Relaxed structures: P63mc AlN(11-20) on Pmc21 InGaN2(010) [wurtzite (10-10)]

2 cells of AlN(11-20) on 3 of InGaN2(010), with [1-100] along [001]; the film is strained by +1.4% and +0.8% in the plane and −0.5% along its normal. The learned potential PET-MAD placed the film on the substrate, for up to three pairs of terminations. DFT then relaxed up to 6 Å on each side of the interface, with the rest of the substrate held and the rest of the film rigid, and the same atoms of each slab alone.

The interface (48 Al, 24 Ga, 24 In and 96 N atoms), relaxed in r2SCAN+rVV10:
192
Lattice="0 5.4497 0 -10.0234 0 0 0 0 53.76" pbc="T T F"
N -8.353 3.511 6.784
N -5.012 3.511 6.784
N -1.671 3.511 6.784
Ga -8.356 5.277 7.15
Ga -5.015 5.277 7.15
Ga -1.673 5.277 7.15
N -6.685 0.595 7.733
N -3.344 0.595 7.733
N -0.003 0.595 7.733
In -6.681 2.744 7.732
In -3.34 2.744 7.732
In 0.001 2.744 7.732
N -6.684 3.261 9.895
N -3.343 3.261 9.895
N -0.002 3.261 9.895
In -6.685 5.421 9.885
In -3.344 5.421 9.885
In -0.003 5.421 9.885
Ga -8.354 2.728 10.797
Ga -5.013 2.728 10.797
Ga -1.671 2.728 10.797
N -8.355 0.78 10.908
N -5.014 0.78 10.908
N -1.673 0.78 10.908
N -8.353 3.499 12.586
N -5.012 3.499 12.586
N -1.671 3.499 12.586
Ga -8.353 5.442 12.685
Ga -5.012 5.442 12.685
Ga -1.671 5.442 12.685
N -6.682 0.553 13.594
N -3.341 0.553 13.594
N 0 0.553 13.594
In -6.682 2.724 13.66
In -3.341 2.724 13.66
In 0 2.724 13.66
N -6.682 3.278 15.75
N -3.341 3.278 15.75
N 0 3.278 15.75
In -6.682 5.449 15.684
In -3.341 5.449 15.684
In 0 5.449 15.684
Ga -8.353 2.717 16.659
Ga -5.012 2.717 16.659
Ga -1.671 2.717 16.659
N -8.353 0.774 16.757
N -5.012 0.774 16.757
N -1.671 0.774 16.757
N -8.353 3.499 18.435
N -5.012 3.499 18.435
N -1.671 3.499 18.435
Ga -8.353 5.442 18.534
Ga -5.012 5.442 18.534
Ga -1.671 5.442 18.534
N -6.682 0.553 19.443
N -3.341 0.553 19.443
N 0 0.553 19.443
In -6.682 2.724 19.509
In -3.341 2.724 19.509
In 0 2.724 19.509
In -6.682 5.449 21.532
In -3.341 5.449 21.532
In 0 5.449 21.532
N -6.682 3.278 21.598
N -3.341 3.278 21.598
N 0 3.278 21.598
Ga -8.353 2.717 22.507
Ga -5.012 2.717 22.507
Ga -1.671 2.717 22.507
N -8.353 0.774 22.606
N -5.012 0.774 22.606
N -1.671 0.774 22.606
N -8.346 3.492 24.235
N -4.933 3.507 24.298
N -1.755 3.503 24.3
Ga -8.339 5.413 24.333
Ga -4.97 0.004 24.43
Ga -1.727 0 24.411
N -10.011 0.534 25.176
N -6.701 0.533 25.238
In -6.659 2.685 25.236
In -0.017 2.679 25.202
N -3.335 0.554 25.498
In -3.349 2.739 25.534
N -10.001 3.242 27.22
N -6.716 3.257 27.238
In -9.956 5.382 27.196
In -6.731 5.397 27.304
In -3.312 0.166 27.867
N -3.344 3.36 28.101
Ga -8.392 2.659 28.243
N -5.251 0.89 28.438
Ga -1.366 2.704 28.397
N -8.388 0.67 28.496
N -1.364 0.805 28.478
Ga -5.308 2.794 28.456
N -8.691 0.185 29.953
Al -5.297 0.111 30.143
Al -0.657 0.069 30.065
N -1.133 3.674 30.089
N -5.975 3.787 30.096
Al -2.998 3.75 30.191
Al -7.91 3.853 30.172
N -3.492 0.004 30.31
Al -7.987 1.111 31.542
N -6.089 1.046 31.589
N -1.028 1.028 31.642
Al -5.46 2.835 31.639
Al -0.443 2.826 31.612
Al -2.93 1.003 31.693
N -3.571 2.77 31.666
N -8.563 2.906 31.666
N -8.552 0.147 33.115
Al -5.468 0.13 33.164
N -3.561 0.107 33.232
Al -0.436 0.114 33.169
Al -7.961 3.79 33.197
N -6.057 3.772 33.175
Al -2.962 3.76 33.183
N -1.05 3.763 33.159
Al -2.951 1.04 34.733
N -1.036 1.045 34.711
Al -7.972 1.053 34.698
N -6.067 1.052 34.708
N -3.551 2.84 34.726
N -8.568 2.858 34.722
Al -5.458 2.853 34.72
Al -0.453 2.854 34.712
N -8.565 0.125 36.259
Al -5.462 0.132 36.259
N -3.553 0.125 36.259
Al -0.45 0.132 36.259
Al -7.967 3.77 36.259
N -6.058 3.777 36.259
Al -2.955 3.77 36.259
N -1.046 3.777 36.259
Al -7.967 1.045 37.802
Al -2.955 1.045 37.802
N -6.058 1.052 37.802
N -1.046 1.052 37.802
N -8.565 2.85 37.802
Al -5.462 2.857 37.802
N -3.553 2.85 37.802
Al -0.45 2.857 37.802
N -8.565 0.125 39.345
Al -5.462 0.132 39.345
N -3.553 0.125 39.345
Al -0.45 0.132 39.345
Al -7.967 3.77 39.345
N -6.058 3.777 39.344
Al -2.955 3.77 39.345
N -1.046 3.777 39.344
Al -7.967 1.045 40.888
Al -2.955 1.045 40.888
N -6.058 1.052 40.887
N -1.046 1.052 40.887
N -8.565 2.85 40.888
Al -5.462 2.857 40.888
N -3.553 2.85 40.888
Al -0.45 2.857 40.888
N -8.566 0.124 42.427
Al -5.462 0.13 42.426
N -3.555 0.124 42.427
Al -0.45 0.13 42.426
Al -7.968 3.772 42.425
N -6.06 3.779 42.426
Al -2.956 3.772 42.425
N -1.048 3.779 42.426
Al -7.97 1.051 43.949
Al -2.958 1.051 43.949
N -6.058 1.044 43.969
N -1.046 1.044 43.969
N -8.563 2.86 43.97
Al -5.464 2.853 43.95
N -3.551 2.86 43.97
Al -0.452 2.853 43.95
N -8.578 0.126 45.521
N -3.566 0.126 45.521
N -6.071 3.779 45.52
N -1.06 3.779 45.52
Al -5.473 0.12 45.557
Al -0.462 0.12 45.557
Al -7.979 3.785 45.557
Al -2.968 3.785 45.557
Al -7.874 1.22 46.846
Al -2.863 1.22 46.846
Al -5.368 2.686 46.846
Al -0.356 2.686 46.846
N -6.11 1.064 47.013
N -1.098 1.064 47.013
N -8.615 2.843 47.015
N -3.603 2.843 47.015

The strained slab of P63mc AlN(11-20) alone (48 Al and 48 N atoms), relaxed in r2SCAN+rVV10:
96
Lattice="0 5.4497 0 -10.0234 0 0 0 0 30.24" pbc="T T F"
N -8.617 0.083 6.666
N -3.606 0.083 6.666
N -6.112 3.752 6.666
N -1.1 3.752 6.666
Al -7.88 3.905 6.834
Al -2.869 3.905 6.834
Al -5.375 5.38 6.833
Al -0.363 5.38 6.833
Al -7.985 1.024 8.129
Al -2.973 1.024 8.129
Al -5.479 2.81 8.128
Al -0.468 2.81 8.128
N -6.078 1.018 8.168
N -1.066 1.018 8.168
N -8.583 2.816 8.168
N -3.572 2.816 8.168
N -8.569 0.1 9.719
Al -5.469 0.093 9.734
N -3.557 0.1 9.719
Al -0.458 0.093 9.734
Al -7.975 3.741 9.734
N -6.063 3.734 9.719
Al -2.963 3.741 9.734
N -1.051 3.734 9.719
Al -7.975 1.012 11.261
N -6.067 1.018 11.265
Al -2.963 1.012 11.261
N -1.055 1.019 11.265
N -8.572 2.815 11.265
Al -5.469 2.822 11.26
N -3.561 2.815 11.265
Al -0.457 2.822 11.26
N -8.572 0.091 12.806
Al -5.469 0.098 12.806
N -3.56 0.091 12.806
Al -0.457 0.098 12.806
Al -7.974 3.736 12.806
N -6.065 3.742 12.806
Al -2.962 3.736 12.806
N -1.053 3.742 12.806
Al -7.974 1.011 14.349
N -6.065 1.018 14.349
Al -2.962 1.011 14.349
N -1.053 1.018 14.349
N -8.572 2.816 14.349
Al -5.469 2.822 14.349
N -3.56 2.816 14.349
Al -0.457 2.822 14.349
N -8.572 0.091 15.892
Al -5.469 0.098 15.892
N -3.56 0.091 15.892
Al -0.457 0.098 15.892
Al -7.974 3.736 15.892
N -6.065 3.742 15.891
Al -2.962 3.736 15.892
N -1.053 3.742 15.891
Al -7.974 1.011 17.434
N -6.065 1.018 17.434
Al -2.962 1.011 17.434
N -1.053 1.018 17.434
N -8.572 2.816 17.435
Al -5.469 2.822 17.434
N -3.56 2.816 17.435
Al -0.457 2.822 17.434
N -8.573 0.09 18.974
Al -5.469 0.096 18.973
N -3.562 0.09 18.974
Al -0.457 0.096 18.973
Al -7.975 3.738 18.972
N -6.067 3.744 18.973
Al -2.963 3.738 18.972
N -1.056 3.744 18.973
Al -7.977 1.016 20.496
N -6.065 1.009 20.515
Al -2.965 1.016 20.496
N -1.053 1.009 20.515
N -8.57 2.826 20.517
Al -5.471 2.818 20.497
N -3.558 2.826 20.517
Al -0.459 2.818 20.497
N -8.585 0.091 22.068
Al -5.48 0.086 22.104
N -3.573 0.091 22.068
Al -0.469 0.086 22.104
N -6.078 3.744 22.067
N -1.067 3.744 22.067
Al -7.986 3.751 22.104
Al -2.975 3.751 22.104
Al -7.881 1.185 23.392
Al -2.87 1.185 23.392
Al -5.375 2.651 23.393
Al -0.363 2.651 23.393
N -6.117 1.029 23.56
N -1.105 1.029 23.56
N -8.622 2.808 23.562
N -3.61 2.808 23.562

The interface (48 Al, 24 Ga, 24 In and 96 N atoms), relaxed in r2SCAN+rVV10:
192
Lattice="0 5.4497 0 -10.0234 0 0 0 0 53.76" pbc="T T F"
N -10.022 3.218 6.862
N -6.681 3.218 6.862
N -3.34 3.218 6.862
In -6.683 5.247 7.087
In -3.342 5.247 7.087
In -0.001 5.247 7.087
Ga -8.351 2.714 7.7
Ga -5.01 2.714 7.7
Ga -1.669 2.714 7.7
N -8.354 0.776 7.902
N -5.013 0.776 7.902
N -1.672 0.776 7.902
N -8.353 3.503 9.553
N -5.012 3.503 9.553
N -1.671 3.503 9.553
Ga -8.353 5.433 9.725
Ga -5.011 5.433 9.725
Ga -1.67 5.433 9.725
N -6.682 0.567 10.577
N -3.341 0.567 10.577
N 0 0.567 10.577
In -6.682 2.741 10.623
In -3.341 2.741 10.623
In 0 2.741 10.623
N -6.682 3.278 12.725
N -3.341 3.278 12.725
N 0 3.278 12.725
In -6.682 5.449 12.659
In -3.341 5.449 12.659
In 0 5.449 12.659
Ga -8.353 2.717 13.634
Ga -5.012 2.717 13.634
Ga -1.671 2.717 13.634
N -8.353 0.774 13.732
N -5.012 0.774 13.732
N -1.671 0.774 13.732
N -8.353 3.499 15.41
N -5.012 3.499 15.41
N -1.671 3.499 15.41
Ga -8.353 5.442 15.509
Ga -5.012 5.442 15.509
Ga -1.671 5.442 15.509
N -6.682 0.553 16.418
N -3.341 0.553 16.418
N 0 0.553 16.418
In -6.682 2.724 16.484
In -3.341 2.724 16.484
In 0 2.724 16.484
In -6.682 5.449 18.508
In -3.341 5.449 18.508
In 0 5.449 18.508
N -6.682 3.278 18.573
N -3.341 3.278 18.573
N 0 3.278 18.573
Ga -8.353 2.717 19.482
Ga -5.012 2.717 19.482
Ga -1.671 2.717 19.482
N -8.353 0.774 19.581
N -5.012 0.774 19.581
N -1.671 0.774 19.581
N -8.353 3.499 21.259
N -5.012 3.499 21.259
N -1.671 3.499 21.259
Ga -8.353 5.442 21.358
Ga -5.012 5.442 21.358
Ga -1.671 5.442 21.358
N -6.682 0.553 22.266
N -3.341 0.553 22.266
N 0 0.553 22.266
In -6.682 2.724 22.332
In -3.341 2.724 22.332
In 0 2.724 22.332
In -10.005 5.433 24.323
In -6.65 0.022 24.418
In -3.389 0.011 24.388
N -10.02 3.281 24.363
N -6.631 3.288 24.421
N -3.406 3.283 24.42
Ga -8.339 2.728 25.244
Ga -1.684 2.715 25.203
N -8.383 0.795 25.431
N -1.649 0.783 25.365
Ga -5.025 2.74 25.441
N -4.999 0.786 25.616
N -8.364 3.543 26.93
N -1.679 3.514 26.902
Ga -1.633 5.415 27.101
Ga -8.374 5.439 27.204
N -5.025 3.544 27.329
Ga -4.986 0.073 27.493
In -0.044 2.659 28.008
In -3.184 2.726 28.116
N -0.042 0.444 28.225
N -3.107 0.593 28.215
N -6.835 0.664 28.185
In -6.875 2.816 28.213
N -0.326 0.147 29.777
Al -2.325 0.077 29.885
Al -6.92 0.111 29.987
N -2.801 3.697 30.063
Al -9.538 3.841 30.095
N -7.621 3.822 30.072
N -5.13 0.08 30.231
Al -4.56 3.894 30.42
Al -9.629 1.107 31.395
N -2.658 1.028 31.521
N -7.725 1.054 31.465
Al -2.066 2.824 31.538
Al -4.562 1.038 31.636
Al -7.121 2.847 31.576
N -0.177 2.902 31.594
N -5.228 2.79 31.686
N -0.164 0.154 33.009
Al -7.117 0.139 33.063
Al -2.07 0.121 33.068
Al -9.6 3.795 33.119
N -7.702 3.781 33.116
N -2.689 3.766 33.094
N -5.198 0.118 33.167
Al -4.598 3.776 33.192
N -2.671 1.048 34.628
Al -9.613 1.054 34.609
N -7.707 1.053 34.626
Al -2.083 2.857 34.642
N -0.181 2.863 34.648
Al -4.587 1.046 34.669
N -5.198 2.837 34.685
Al -7.109 2.856 34.651
Al -7.1 0.136 36.188
N -5.191 0.129 36.189
Al -2.088 0.136 36.188
N -0.18 0.129 36.189
Al -9.606 3.774 36.188
N -7.697 3.781 36.188
Al -4.594 3.774 36.188
N -2.685 3.781 36.188
Al -9.606 1.049 37.731
Al -4.594 1.049 37.731
N -7.697 1.056 37.731
N -2.685 1.056 37.731
Al -7.1 2.861 37.731
N -5.191 2.854 37.731
Al -2.088 2.861 37.731
N -0.18 2.854 37.731
Al -7.1 0.136 39.274
N -5.191 0.129 39.274
Al -2.088 0.136 39.274
N -0.18 0.129 39.274
Al -9.606 3.774 39.274
N -7.697 3.781 39.274
Al -4.594 3.774 39.274
N -2.685 3.781 39.274
Al -9.606 1.049 40.817
Al -4.594 1.049 40.817
N -7.697 1.056 40.816
N -2.685 1.056 40.816
Al -7.1 2.861 40.817
N -5.191 2.854 40.817
Al -2.088 2.861 40.817
N -0.18 2.854 40.817
Al -7.1 0.134 42.355
N -5.193 0.128 42.356
Al -2.089 0.134 42.355
N -0.181 0.128 42.356
Al -9.606 3.776 42.355
N -7.699 3.782 42.355
Al -4.595 3.776 42.355
N -2.687 3.782 42.355
N -7.696 1.048 43.898
N -2.685 1.048 43.898
Al -9.608 1.055 43.878
Al -4.597 1.055 43.878
Al -7.103 2.857 43.879
N -5.19 2.864 43.899
Al -2.091 2.857 43.879
N -0.178 2.864 43.899
N -7.71 3.783 45.45
N -2.698 3.783 45.45
Al -7.112 0.124 45.487
N -5.205 0.13 45.45
Al -2.1 0.124 45.487
N -0.193 0.13 45.45
Al -9.618 3.789 45.486
Al -4.606 3.789 45.486
Al -9.513 1.224 46.775
Al -4.501 1.224 46.775
Al -7.006 2.69 46.775
Al -1.995 2.69 46.775
N -7.748 1.068 46.943
N -2.736 1.068 46.943
N -5.242 2.847 46.944
N -0.23 2.847 46.944
